Relaxed structures from a DFT study of the 180° domain wall on (11-20) in wurtzite ZnS

They can include metastable forms and reference structures, such as a clean host or a free molecule. Learned potentials proposed many of the starting structures, and made any amorphous part.

The unit cell (ZnS), relaxed in r2SCAN+rVV10:
{"group": "P6_3mc", "cell": {"a": 3.64, "c": 6.385}, "sites": [["S", "2b", "1/3", "2/3", 0.4303], ["Zn", "2b", "1/3", "2/3", 0.0697]]}

The unit cell (ZnS), relaxed in LDA:
{"group": "P6_3mc", "cell": {"a": 3.589, "c": 6.305}, "sites": [["S", "2b", "1/3", "2/3", 0.4301], ["Zn", "2b", "1/3", "2/3", 0.0699]]}

The unit cell (ZnS), relaxed in HSE06:
{"group": "P6_3mc", "cell": {"a": 3.681, "c": 6.435}, "sites": [["S", "2b", "1/3", "2/3", 0.4311], ["Zn", "2b", "1/3", "2/3", 0.0689]]}

The unit cell (ZnS), relaxed in r2SCAN:
{"group": "P6_3mc", "cell": {"a": 3.655, "c": 6.401}, "sites": [["S", "2b", "1/3", "2/3", 0.4307], ["Zn", "2b", "1/3", "2/3", 0.0693]]}

The unit cell (ZnS), relaxed in PBEsol:
{"group": "P6_3mc", "cell": {"a": 3.631, "c": 6.369}, "sites": [["S", "2b", "1/3", "2/3", 0.4304], ["Zn", "2b", "1/3", "2/3", 0.0696]]}
